Relaxed structures from a DFT study of EtOH adsorbed on fluorinated bixbyite In2O3(111), with 3.4 bridging F per nm²

They can include metastable forms and reference structures, such as a clean host or a free molecule. Learned potentials proposed many of the starting structures, and made any amorphous part.

A slab (C2F12H6In48O67), relaxed in r2SCAN+rVV10 with the first 43 atoms held:
135
Lattice="14.3236 0 0 -7.1618 12.4046 0 0 0 30" pbc="T T F"
F 4.151 0.143 5.001
F 12.12 3.526 5
F 5.206 8.733 5
F -0.077 6.39 5.285
F 1.662 9.144 5.285
F -1.592 9.274 5.285
O 3.451 6.006 5.653
O -3.689 6.41 5.653
O 0.231 12.391 5.653
O 8.844 3.03 5.839
O 5.36 3.228 5.839
O 7.274 6.145 5.839
O 10.521 0.148 5.889
O 2.026 3.216 5.889
O 8.93 9.039 5.889
In -1.907 5.341 6.19
In 3.485 8.084 6.189
In -1.586 11.382 6.19
In 3.672 1.929 6.34
In 7.034 1.99 6.258
In 10.812 2.217 6.339
In 9.079 5.097 6.258
In 5.365 5.315 6.258
In 6.994 8.256 6.339
In -0.003 8.269 6.433
In 1.715 5.209 6.535
In -3.512 8.311 6.535
In 1.789 11.287 6.535
In 0.351 2.24 6.654
In -5.401 10.977 6.654
In 5.042 11.591 6.654
O 1.878 0.639 6.799
O 12.827 1.309 6.797
O 6.772 10.455 6.797
O -0.246 4.362 7.107
O 3.502 10.012 7.106
O -3.265 10.432 7.107
O 5.278 0.785 7.202
O 11.001 4.179 7.202
O 5.2 7.438 7.201
O -1.668 7.31 7.318
O 1.661 7.307 7.317
O -0.001 10.191 7.318
O 7.31 2.256 8.325
O 5.445 4.952 8.332
O 8.708 5.211 8.324
O 10.554 1.842 8.533
O 3.479 2.341 8.536
O 7.443 8.219 8.537
O 1.936 4.872 8.705
O -3.912 8.295 8.713
O 1.969 11.642 8.707
O 0.294 2.02 8.835
O -5.556 11.131 8.838
O 5.258 11.65 8.833
In 2.059 0.863 9.15
In 6.878 10.186 9.146
In 5.418 1.293 9.205
In 12.54 1.351 9.152
In 10.49 4.038 9.2
In 5.56 7.066 9.209
In 0 4.139 9.311
In -3.568 10.329 9.333
In 3.568 10.336 9.31
In 7.157 4.139 9.368
In 8.754 1.205 9.454
In 3.821 4.217 9.464
In 1.778 6.921 9.469
In 8.897 6.984 9.463
In -2.064 7.407 9.48
In 0.264 10.491 9.478
O -0.294 6.245 9.777
O 1.889 9.024 9.791
O -1.602 9.546 9.821
O -1.927 3.392 9.931
O 5.177 9.042 9.928
O -3.263 12.375 9.922
O 6.888 0.063 10.107
O 10.822 5.918 10.097
O 3.756 6.428 10.129
O 5.596 3.045 10.382
O 8.882 3.329 10.377
O 7 6.042 10.382
O 1.667 0.965 11.301
O 12.655 0.956 11.297
O 7.156 10.485 11.288
O 9.132 0.855 11.457
O 0.256 3.935 11.517
O 3.329 4.083 11.465
O 9.044 7.489 11.475
O 3.623 10.664 11.517
O -3.878 10.224 11.56
O -1.924 7.59 11.746
O 1.475 6.973 11.83
O 0.388 10.231 11.832
In -0.373 6.043 11.963
In 2.102 9.085 11.974
In -1.698 3.053 12.098
In 5.351 9.402 12.093
In -1.732 9.684 12.061
In -3.648 12.372 12.083
In -0.001 0.002 12.167
In 7.334 0.043 12.298
In 3.494 6.052 12.322
In 10.643 6.295 12.268
In 10.843 0.186 12.441
In 1.896 2.932 12.445
In 8.72 9.317 12.418
In 8.967 2.958 12.455
In 5.238 3.173 12.462
In 7.277 6.287 12.461
O -1.758 11.706 12.706
O -2.023 5.04 12.757
O 3.783 8.13 12.754
O 7.061 2.141 12.879
O 8.959 5.053 12.869
O 5.461 5.245 12.877
O 3.66 1.858 13.021
O 10.896 2.259 13.009
O 6.914 8.311 12.997
F 0.053 1.889 13.328
F -5.599 11.399 13.349
F 5.496 11.513 13.327
F 2.186 4.757 13.648
F -4.223 8.104 13.741
F 1.964 11.949 13.652
H -2.816 8.65 14.205
O -1.896 9.025 14.199
H 0.275 10.505 14.696
H -2.167 10.869 15.125
C -1.697 9.906 15.335
C -0.217 10.062 15.565
H 0.247 9.097 15.776
H -2.188 9.442 16.193
H -0.036 10.725 16.412

A slab (C2F12H6In48O67), relaxed in r2SCAN+rVV10 with the first 43 atoms held:
135
Lattice="14.3236 0 0 -7.1618 12.4046 0 0 0 30" pbc="T T F"
F 4.151 0.143 5.001
F 12.12 3.526 5
F 5.206 8.733 5
F -0.077 6.39 5.285
F 1.662 9.144 5.285
F -1.592 9.274 5.285
O 3.451 6.006 5.653
O -3.689 6.41 5.653
O 0.231 12.391 5.653
O 8.844 3.03 5.839
O 5.36 3.228 5.839
O 7.274 6.145 5.839
O 10.521 0.148 5.889
O 2.026 3.216 5.889
O 8.93 9.039 5.889
In -1.907 5.341 6.19
In 3.485 8.084 6.189
In -1.586 11.382 6.19
In 3.672 1.929 6.34
In 7.034 1.99 6.258
In 10.812 2.217 6.339
In 9.079 5.097 6.258
In 5.365 5.315 6.258
In 6.994 8.256 6.339
In -0.003 8.269 6.433
In 1.715 5.209 6.535
In -3.512 8.311 6.535
In 1.789 11.287 6.535
In 0.351 2.24 6.654
In -5.401 10.977 6.654
In 5.042 11.591 6.654
O 1.878 0.639 6.799
O 12.827 1.309 6.797
O 6.772 10.455 6.797
O -0.246 4.362 7.107
O 3.502 10.012 7.106
O -3.265 10.432 7.107
O 5.278 0.785 7.202
O 11.001 4.179 7.202
O 5.2 7.438 7.201
O -1.668 7.31 7.318
O 1.661 7.307 7.317
O -0.001 10.191 7.318
O 7.311 2.256 8.324
O 5.445 4.951 8.332
O 8.709 5.212 8.324
O 10.554 1.842 8.532
O 3.479 2.341 8.536
O 7.443 8.219 8.537
O 1.935 4.872 8.706
O -3.912 8.295 8.713
O 1.97 11.641 8.706
O 0.293 2.019 8.835
O -5.557 11.131 8.838
O 5.258 11.65 8.833
In 2.058 0.864 9.148
In 6.877 10.186 9.146
In 5.421 1.293 9.204
In 12.539 1.351 9.154
In 10.49 4.04 9.2
In 5.56 7.066 9.208
In 0 4.139 9.311
In -3.57 10.329 9.332
In 3.568 10.336 9.311
In 7.157 4.139 9.368
In 8.755 1.204 9.453
In 3.821 4.216 9.464
In 1.778 6.921 9.469
In 8.897 6.984 9.463
In -2.064 7.408 9.481
In 0.263 10.491 9.478
O -0.295 6.245 9.777
O 1.888 9.025 9.791
O -1.605 9.548 9.821
O -1.927 3.392 9.932
O 5.176 9.041 9.929
O -3.263 12.374 9.918
O 6.891 0.062 10.106
O 10.822 5.919 10.099
O 3.756 6.427 10.129
O 5.596 3.044 10.382
O 8.883 3.329 10.377
O 7 6.042 10.382
O 1.667 0.963 11.301
O 12.655 0.956 11.299
O 7.154 10.484 11.288
O 9.136 0.855 11.456
O 0.256 3.934 11.517
O 3.33 4.081 11.466
O 9.042 7.493 11.473
O 3.623 10.664 11.518
O -3.882 10.229 11.564
O 1.476 6.971 11.829
O -1.921 7.595 11.752
O 0.386 10.226 11.837
In -0.372 6.043 11.962
In 2.102 9.084 11.975
In -1.699 3.053 12.098
In 5.352 9.401 12.094
In -1.737 9.689 12.062
In -3.644 12.377 12.074
In 14.322 0 12.168
In 7.341 0.041 12.299
In 3.495 6.051 12.321
In 10.643 6.298 12.272
In 10.842 0.184 12.445
In 1.895 2.931 12.446
In 8.72 9.317 12.422
In 8.967 2.959 12.455
In 5.239 3.172 12.463
In 7.277 6.287 12.461
O -1.754 11.714 12.695
O -2.023 5.041 12.757
O 3.785 8.129 12.752
O 7.063 2.141 12.879
O 8.958 5.054 12.869
O 5.462 5.245 12.877
O 3.66 1.857 13.024
O 10.896 2.258 13.011
O 6.916 8.311 13.002
F 0.055 1.888 13.329
F 5.493 11.512 13.329
F -5.616 11.392 13.357
F 2.187 4.755 13.649
F -4.209 8.07 13.738
F 1.955 11.948 13.652
H -2.786 8.625 14.227
O -1.896 9.065 14.204
H -3.291 11.353 14.864
H -0.938 10.624 15.1
C -1.745 9.937 15.352
C -3.018 10.678 15.676
H -3.843 9.986 15.857
H -1.425 9.312 16.189
H -2.878 11.279 16.576

A slab (C2F12H6In48O67), relaxed in r2SCAN+rVV10 with the first 43 atoms held:
135
Lattice="14.3236 0 0 -7.1618 12.4046 0 0 0 30" pbc="T T F"
F 4.151 0.143 5.001
F 12.12 3.526 5
F 5.206 8.733 5
F -0.077 6.39 5.285
F 1.662 9.144 5.285
F -1.592 9.274 5.285
O 3.451 6.006 5.653
O -3.689 6.41 5.653
O 0.231 12.391 5.653
O 8.844 3.03 5.839
O 5.36 3.228 5.839
O 7.274 6.145 5.839
O 10.521 0.148 5.889
O 2.026 3.216 5.889
O 8.93 9.039 5.889
In -1.907 5.341 6.19
In 3.485 8.084 6.189
In -1.586 11.382 6.19
In 3.672 1.929 6.34
In 7.034 1.99 6.258
In 10.812 2.217 6.339
In 9.079 5.097 6.258
In 5.365 5.315 6.258
In 6.994 8.256 6.339
In -0.003 8.269 6.433
In 1.715 5.209 6.535
In -3.512 8.311 6.535
In 1.789 11.287 6.535
In 0.351 2.24 6.654
In -5.401 10.977 6.654
In 5.042 11.591 6.654
O 1.878 0.639 6.799
O 12.827 1.309 6.797
O 6.772 10.455 6.797
O -0.246 4.362 7.107
O 3.502 10.012 7.106
O -3.265 10.432 7.107
O 5.278 0.785 7.202
O 11.001 4.179 7.202
O 5.2 7.438 7.201
O -1.668 7.31 7.318
O 1.661 7.307 7.317
O -0.001 10.191 7.318
O 7.309 2.241 8.332
O 5.452 4.937 8.324
O 8.71 5.204 8.325
O 10.552 1.843 8.535
O 3.48 2.338 8.538
O 7.447 8.22 8.533
O 1.929 4.871 8.713
O -3.91 8.291 8.706
O 1.97 11.646 8.706
O 0.296 2.028 8.838
O -5.561 11.135 8.833
O 5.261 11.65 8.834
In 2.059 0.864 9.146
In 12.541 1.352 9.148
In 5.419 1.284 9.209
In 10.49 4.049 9.205
In 5.576 7.066 9.199
In 6.88 10.185 9.153
In -0.004 4.15 9.332
In -3.579 10.328 9.311
In 3.573 10.336 9.31
In 7.157 4.13 9.368
In 8.757 1.202 9.464
In 3.822 4.214 9.462
In 1.774 6.915 9.48
In 8.899 6.98 9.454
In -2.061 7.389 9.478
In 0.274 10.485 9.47
O -0.308 6.244 9.818
O 1.896 9.028 9.777
O -1.603 9.529 9.791
O -1.928 3.392 9.919
O 5.183 9.041 9.931
O -3.262 12.368 9.929
O 6.874 0.041 10.129
O 10.82 5.937 10.106
O 3.782 6.415 10.098
O 5.587 3.043 10.382
O 8.885 3.325 10.382
O 6.995 6.029 10.377
O 1.661 0.955 11.289
O 12.651 0.961 11.3
O 7.164 10.482 11.298
O 9.118 0.843 11.465
O 3.311 4.088 11.474
O 9.012 7.483 11.457
O -3.89 10.212 11.518
O 3.622 10.659 11.516
O 0.242 3.932 11.559
O 1.543 6.945 11.753
O -1.893 7.627 11.835
O 0.381 10.198 11.828
In 2.111 9.062 11.962
In -1.762 9.684 11.974
In -1.736 3.058 12.079
In -0.366 6.059 12.056
In 5.364 9.408 12.098
In -3.66 12.339 12.093
In 14.318 -0.001 12.167
In 7.331 0.002 12.321
In 3.545 6.07 12.27
In 10.615 6.336 12.301
In 10.832 0.176 12.445
In 1.891 2.894 12.417
In 8.739 9.297 12.444
In 8.953 2.952 12.462
In 5.236 3.16 12.461
In 7.274 6.287 12.455
O -2.107 5.027 12.692
O 3.804 8.134 12.757
O -1.775 11.618 12.753
O 7.046 2.108 12.877
O 8.934 5.046 12.879
O 5.463 5.233 12.87
O 3.664 1.835 12.998
O 10.88 2.24 13.022
O 6.916 8.308 13.011
F -5.561 11.408 13.329
F 5.495 11.508 13.329
F 0.088 1.857 13.352
F 1.945 11.919 13.648
F 2.259 4.709 13.74
F -4.166 8.126 13.652
H 1.076 5.666 14.201
O 0.25 6.219 14.202
H -0.881 4.752 15.156
H -1.497 6.403 15.232
C -0.594 5.796 15.303
C 0.126 6.004 16.612
H 1.039 5.406 16.652
H 0.391 7.052 16.75
H -0.513 5.696 17.441
